Relaxed structures: F-43m ZnTe(110) on I4/mmm Ca2ZnN2(001)

3 cells of ZnTe(110) on 6 of Ca2ZnN2(001), with [1-1-2] along [010]; the film is strained by +1.4% and −4.4% in the plane and +1.5% along its normal. The learned potential PET-MAD placed the film on the substrate, for up to three pairs of terminations. DFT then relaxed up to 6 Å on each side of the interface, with the rest of the substrate held and the rest of the film rigid, and the same atoms of each slab alone.

The interface (48 Ca, 48 N, 27 Te and 51 Zn atoms), relaxed in r2SCAN+rVV10:
174
Lattice="7.1265 0 0 0 10.6898 0 0 0 57.6" pbc="T T F"
Ca 0.001 0.002 7.264
Ca 3.565 0.002 7.264
Ca 0.001 3.565 7.264
Ca 3.565 3.565 7.264
Ca 0.001 7.128 7.264
Ca 3.565 7.128 7.264
N 1.78 1.784 7.506
N 5.343 1.784 7.506
N 1.78 5.347 7.506
N 5.343 5.347 7.506
N 1.78 8.911 7.506
N 5.343 8.911 7.506
Zn 1.783 1.784 9.333
Zn 5.346 1.784 9.333
Zn 1.783 5.347 9.333
Zn 5.346 5.347 9.333
Zn 1.783 8.91 9.333
Zn 5.346 8.91 9.333
N 1.784 1.78 11.153
N 5.347 1.78 11.153
N 1.784 5.343 11.153
N 5.347 5.343 11.153
N 1.784 8.906 11.153
N 5.347 8.906 11.153
Ca 0 -0.001 11.355
Ca 3.564 -0.001 11.355
Ca 0 3.562 11.355
Ca 3.564 3.562 11.355
Ca 0 7.126 11.355
Ca 3.564 7.126 11.355
Ca 1.782 1.782 13.522
Ca 5.345 1.782 13.522
Ca 1.782 5.345 13.522
Ca 5.345 5.345 13.522
Ca 1.782 8.908 13.522
Ca 5.345 8.908 13.522
N 0 0 13.735
N 3.563 0 13.735
N 0 3.563 13.735
N 3.563 3.563 13.735
N 0 7.127 13.735
N 3.563 7.127 13.735
Zn 0 0 15.561
Zn 3.563 0 15.561
Zn 0 3.563 15.561
Zn 3.563 3.563 15.561
Zn 0 7.127 15.561
Zn 3.563 7.127 15.561
N 0 0 17.387
N 3.563 0 17.387
N 0 3.563 17.387
N 3.563 3.563 17.387
N 0 7.127 17.387
N 3.563 7.127 17.387
Ca 1.782 1.782 17.6
Ca 5.345 1.782 17.6
Ca 1.782 5.345 17.6
Ca 5.345 5.345 17.6
Ca 1.782 8.908 17.6
Ca 5.345 8.908 17.6
Ca 0 0 19.787
Ca 3.563 0 19.787
Ca 0 3.563 19.787
Ca 3.563 3.563 19.787
Ca 0 7.127 19.787
Ca 3.563 7.127 19.787
N 1.782 1.782 19.999
N 5.345 1.782 19.999
N 1.782 5.345 19.999
N 5.345 5.345 19.999
N 1.782 8.908 19.999
N 5.345 8.908 19.999
Zn 1.782 1.782 21.826
Zn 5.345 1.782 21.826
Zn 1.782 5.345 21.826
Zn 5.345 5.345 21.826
Zn 1.782 8.908 21.826
Zn 5.345 8.908 21.826
N 1.782 1.782 23.652
N 5.345 1.782 23.652
N 1.782 5.345 23.652
N 5.345 5.345 23.652
N 1.782 8.908 23.652
N 5.345 8.908 23.652
Ca 0 0 23.865
Ca 3.563 0 23.865
Ca 0 3.563 23.865
Ca 3.563 3.563 23.865
Ca 0 7.127 23.865
Ca 3.563 7.127 23.865
Ca 1.77 1.783 26.036
Ca 5.332 8.917 26.043
Ca 5.36 1.777 26.051
Ca 1.784 5.341 26.091
Ca 5.343 5.352 26.076
N 3.567 7.113 26.114
Ca 1.787 8.919 26.051
N 7.123 0 26.163
N 0.002 3.563 26.151
N 3.56 10.687 26.235
N 3.567 3.572 26.494
N 7.123 7.13 26.565
Zn 3.508 7.153 27.917
Zn 0.001 3.608 27.965
Zn 0.018 10.684 27.972
Zn 3.535 0.047 28.054
Zn 3.644 3.547 28.318
Zn 7.115 7.173 28.394
N 0.051 3.693 29.75
N 3.424 7.202 29.689
N 0.023 10.676 29.764
N 3.542 0.081 29.873
Ca 1.763 1.795 30.068
Ca 5.394 5.303 30.146
Ca 5.165 8.996 30.073
N 3.672 3.546 30.206
Ca 5.455 1.644 30.348
Ca 1.787 5.455 30.306
N 7.075 7.16 30.323
Ca 1.769 9.026 30.293
Zn 3.563 3.779 32.163
Zn 6.541 7.318 32.22
Te 3.881 6.424 32.734
Te 1.194 2.884 32.88
Te 6.149 9.965 32.855
Zn 1.212 0.411 33.457
Te 4.839 2.86 34.684
Te 0.24 6.437 34.714
Zn 5.058 0.272 35.021
Zn 2.741 7.11 34.959
Te 2.718 9.817 35.033
Zn 0.096 3.84 35.056
Zn 3.853 3.68 37.005
Zn 6.276 7.298 36.997
Zn 1.48 0.189 37.106
Te 1.386 2.826 37.092
Te 3.857 6.321 37.145
Te 6.195 9.937 37.128
Zn 5.04 0.182 39.264
Te 4.986 2.82 39.264
Zn 0.288 3.745 39.264
Te 0.235 6.383 39.264
Zn 2.664 7.308 39.264
Te 2.611 9.946 39.264
Zn 1.476 0.182 41.447
Te 1.423 2.82 41.447
Zn 3.852 3.745 41.447
Te 3.799 6.383 41.447
Zn 6.227 7.308 41.447
Te 6.174 9.946 41.447
Zn 5.04 0.182 43.63
Te 4.986 2.82 43.63
Zn 0.288 3.745 43.63
Te 0.235 6.383 43.63
Zn 2.664 7.308 43.63
Te 2.611 9.946 43.63
Zn 1.468 0.188 45.781
Te 1.411 2.828 45.828
Zn 3.844 3.751 45.781
Te 3.787 6.391 45.828
Zn 6.219 7.314 45.781
Te 6.162 9.954 45.828
Te 4.995 2.814 47.951
Te 0.244 6.377 47.951
Te 2.62 9.94 47.951
Zn 5.059 0.163 48.077
Zn 0.308 3.726 48.077
Zn 2.684 7.289 48.077
Zn 1.103 0.474 49.635
Zn 3.478 4.037 49.635
Zn 5.854 7.6 49.635
Te 1.289 2.929 50.379
Te 3.665 6.492 50.379
Te 6.04 10.055 50.379

The strained slab of F-43m ZnTe(110) alone (27 Te and 27 Zn atoms), relaxed in r2SCAN+rVV10:
54
Lattice="7.1265 0 0 0 10.6898 0 0 0 32" pbc="T T F"
Te 1.279 2.938 7.068
Te 3.654 6.502 7.067
Te 6.026 10.064 7.068
Zn 1.087 0.485 7.815
Zn 3.465 4.048 7.813
Zn 5.84 7.611 7.815
Zn 5.048 0.172 9.372
Zn 0.298 3.735 9.371
Zn 2.673 7.297 9.371
Te 4.984 2.823 9.497
Te 0.231 6.386 9.5
Te 2.607 9.95 9.498
Te 1.402 2.836 11.619
Te 3.777 6.398 11.619
Te 6.152 9.962 11.619
Zn 1.458 0.196 11.668
Zn 3.834 3.759 11.667
Zn 6.208 7.322 11.669
Zn 5.033 0.187 13.819
Te 4.98 2.825 13.819
Zn 0.282 3.75 13.819
Te 0.229 6.388 13.819
Zn 2.658 7.314 13.819
Te 2.604 9.952 13.819
Zn 1.47 0.187 16.002
Te 1.417 2.825 16.002
Zn 3.845 3.75 16.002
Te 3.792 6.388 16.002
Zn 6.221 7.314 16.002
Te 6.168 9.952 16.002
Zn 5.033 0.187 18.185
Te 4.98 2.825 18.185
Zn 0.282 3.75 18.185
Te 0.229 6.388 18.185
Zn 2.658 7.314 18.185
Te 2.604 9.952 18.185
Zn 1.462 0.193 20.335
Zn 3.837 3.756 20.335
Zn 6.213 7.319 20.335
Te 1.405 2.833 20.382
Te 3.78 6.396 20.382
Te 6.156 9.96 20.382
Te 4.989 2.819 22.505
Te 0.238 6.382 22.505
Te 2.613 9.946 22.505
Zn 5.053 0.168 22.631
Zn 0.302 3.731 22.631
Zn 2.677 7.295 22.631
Zn 1.096 0.479 24.189
Zn 3.471 4.042 24.189
Zn 5.847 7.606 24.189
Te 1.283 2.934 24.933
Te 3.658 6.497 24.933
Te 6.034 10.06 24.933
